Relaxed structures: P4/mcc TaTe4(100) on P-6m2 MoP(10-10)

2 cells of TaTe4(100) on 9 of MoP(10-10), with [01-1] along [0001]; the film is strained by +3.9% and −1.1% in the plane and −0.7% along its normal. The learned potential PET-MAD placed the film on the substrate, for up to three pairs of terminations. DFT then relaxed up to 6 Å on each side of the interface, with the rest of the substrate held and the rest of the film rigid, and the same atoms of each slab alone.

The strained slab of P4/mcc TaTe4(100) alone (8 Ta and 32 Te atoms), relaxed in r2SCAN+rVV10:
40
Lattice="9.5399 0 0 0 9.6876 0 0 0 24" pbc="T T F"
Te 9.511 0.871 6.628
Te 6.256 2.43 6.627
Te 4.741 5.715 6.628
Te 1.486 7.274 6.627
Te 2.812 3.792 7.739
Te 8.185 4.352 7.738
Te 7.582 8.636 7.739
Te 3.415 9.196 7.738
Ta 7.883 1.651 8.815
Ta 5.499 4.073 8.815
Ta 3.112 6.495 8.815
Ta 0.729 8.917 8.815
Te 5.116 1.299 9.672
Te 1.109 2.004 9.673
Te 0.346 6.143 9.672
Te 5.879 6.847 9.673
Te 7.384 3.545 10.929
Te 3.615 4.601 10.93
Te 2.614 8.388 10.929
Te 8.385 9.445 10.93
Te 0.268 1.165 13.02
Te 5.957 2.138 13.017
Te 5.037 6.009 13.02
Te 1.187 6.982 13.017
Te 2.745 3.737 14.283
Te 8.254 4.41 14.281
Te 7.515 8.58 14.283
Te 3.484 9.253 14.281
Ta 7.886 1.652 15.121
Ta 5.5 4.07 15.117
Ta 3.116 6.495 15.121
Ta 0.73 8.914 15.117
Te 5.2 1.372 16.216
Te 1.03 1.926 16.219
Te 0.43 6.216 16.216
Te 5.8 6.77 16.219
Te 8.657 0.019 17.323
Te 7.112 3.278 17.326
Te 3.887 4.863 17.323
Te 2.342 8.121 17.326
